Relaxed surfaces of Li2B2Se5 (Cmcm)

Miller indices refer to the conventional cell with roughly a = 16.6 Å, b = 6.8 Å, c = 7.2 Å. A slab's termination, or an adsorbate's site, needn't be the most stable one. Unless it was free, the lattice is the bulk crystal's, which may come from another functional.

A (011) slab (20 B, 20 Li and 50 Se atoms), relaxed in r2SCAN+rVV10:
90
Lattice="9.813 0 0 0 16.9574 0 0 0 27.7867" pbc="T T F"
Se 2.135 1.181 6.872
Se 2.135 15.777 6.872
B 0.972 1.493 8.371
B 0.972 15.465 8.371
Se 5.868 0 8.524
Se 0.652 3.352 8.857
Se 0.652 13.605 8.857
Se 5.453 3.339 9.034
Se 5.453 13.618 9.034
Li 3.041 4.134 9.188
Li 3.041 12.823 9.188
Se 0.16 0 9.32
Li 7.985 3.531 9.348
Se 9.613 7.293 9.271
Se 9.613 9.664 9.271
Li 7.985 13.427 9.348
B 5.027 1.489 9.45
B 5.027 15.469 9.45
Se 3.689 1.184 10.816
B 8.468 6.993 10.789
B 8.468 9.964 10.789
Se 3.689 15.774 10.816
Se 3.442 8.479 11.012
Li 0.694 3.908 11.427
Li 5.593 4.486 11.41
Se 8.134 5.165 11.37
Se 8.134 11.792 11.37
Li 5.593 12.472 11.41
Li 0.694 13.05 11.427
Se 3.046 5.142 11.575
Se 3.046 11.815 11.575
Se 7.648 8.479 11.733
B 2.601 7 11.95
B 2.601 9.957 11.95
Se 7.603 1.185 11.956
Se 7.603 15.772 11.956
B 6.27 1.479 13.322
Se 1.294 7.296 13.335
Se 1.294 9.661 13.335
B 6.27 15.479 13.322
Se 1.199 0 13.569
Se 5.86 3.321 13.78
Se 5.86 13.636 13.78
Li 3.294 3.913 13.893
Li 8.201 4.602 13.893
Li 8.201 12.356 13.893
Li 3.294 13.044 13.893
Se 0.729 3.321 14.007
Se 0.729 13.636 14.007
Se 5.389 0 14.218
B 0.319 1.479 14.464
Se 5.294 7.296 14.452
Se 5.294 9.661 14.452
B 0.319 15.479 14.464
Se 8.798 1.185 15.83
B 3.987 7 15.837
B 3.987 9.957 15.837
Se 8.798 15.772 15.83
Se 8.753 8.479 16.054
Se 3.542 5.142 16.212
Se 3.542 11.815 16.212
Li 5.894 3.908 16.36
Li 0.995 4.486 16.377
Se 8.267 5.165 16.416
Se 8.267 11.792 16.416
Li 0.995 12.472 16.377
Li 5.894 13.05 16.36
Se 3.146 8.479 16.775
Se 2.9 1.184 16.971
B 7.933 6.993 16.997
B 7.933 9.964 16.997
Se 2.9 15.774 16.971
B 1.561 1.489 18.337
B 1.561 15.469 18.337
Li 8.416 3.531 18.439
Li 8.416 13.427 18.439
Se 6.429 0 18.467
Se 6.788 7.293 18.516
Se 6.788 9.664 18.516
Li 3.548 4.134 18.598
Li 3.548 12.823 18.598
Se 1.136 3.339 18.753
Se 1.136 13.618 18.753
Se 5.937 3.352 18.93
Se 5.937 13.605 18.93
Se 0.72 0 19.262
B 5.617 1.493 19.415
B 5.617 15.465 19.415
Se 4.453 1.181 20.914
Se 4.453 15.777 20.914
